AlHfZn4 (P6/mmm)

AlHfZn4 was built from MgHfZn4 (P6/mmm; itself a constructed crystal) by replacing Mg by Al.

How was it computed?
We optimised the atoms and lattice with plane-wave r2SCAN in our DFT code, keeping the symmetry. For comparison we relaxed it with PBEsol (our DFT code).

Computing times, on virtual CPUs of a shared AMD EPYC server
Method | k-points | One run
r2SCAN (our DFT code) | 11×11×7 | 44 s on 1 CPU
PBEsol (our DFT code) | 11×11×7 | 19 s on 1 CPU
rMS-RPBEl (VASP) | 11×11×7 | not given
r2SCAN+D3(BJ)-ATM (our DFT code) | 11×11×7 | 30 s on 1 CPU
HSE06 (our DFT code) | 9×9×6 | 39 s on 6 CPUs
One run is the wall time to compute the 6-atom cell from scratch, at fixed geometry with those k-points, plus any analysis of its bands, orbitals and charges, which differs between methods.

The plasma energy is the unscreened one, from the bands' slopes on the Fermi surface, which was sampled on a fine grid of its own, and not on the k-mesh. It is not the plasmon's energy, which is shifted by transitions between bands. Among metals that have been measured, Drude fits to optical data mostly come within 10% of such values for simple and noble metals. They are up to about 40% lower for transition metals and their compounds, and lower still for strongly correlated ones. The mean over directions is a root mean square. Spin-orbit coupling can matter with Hf: in tests on metals with 5d elements, it lowered the plasma energy by 5% typically and 17% at most. The product ρλ of resistivity and mean free path follows from the Fermi surface alone, which was sampled on a fine grid of its own, and not on the k-mesh. It assumes one mean free path λ for all electrons, and gives neither ρ nor λ by itself. The smaller it is, the less resistivity a thin film's or wire's surfaces add. As a guide to real films it is rough: among metals that have been measured, fits to resistivity against thickness match it for some, and are larger for most, at times tenfold. The mean over directions is a harmonic one, and can be far from the value in any one direction: here the values in the basal plane and along c differ by a factor of up to 1.9. Spin-orbit coupling can matter with Hf: in tests on W and Pt, it raised ρλ by 10 to 25%.

Where are the atoms?
data_AlHfZn4
_symmetry_space_group_name_H-M 'P6/mmm'
_symmetry_Int_Tables_number 191
_cell_length_a 4.313
_cell_length_b 4.313
_cell_length_c 5.806
_cell_angle_alpha 90
_cell_angle_beta 90
_cell_angle_gamma 120
loop_
_atom_site_label
_atom_site_fract_x
_atom_site_fract_y
_atom_site_fract_z
Al1 0 0 0
Zn1 0.3333 0.6667 0.2554
Hf1 0 0 0.5

What does the calculation predict?
Formation energy (eV/atom): r2SCAN gives −0.186, PBEsol gives −0.181
Volume per atom (Å³): r2SCAN gives 15.59, PBEsol gives 15.39
Drude plasma energy (mean over directions), in eV: r2SCAN gives 5.11, PBEsol gives 5.19
Resistivity times mean free path, ρλ (mean over directions), in 10⁻¹⁶ Ω m²: r2SCAN gives 15.6, PBEsol gives 14.3

It has no band gap in r2SCAN. It has none in HSE06 either.

What is known of its stability?
At 0 K, the machine-learned potential PET-OMAD-S finds no imaginary vibration in a supercell of 48 atoms.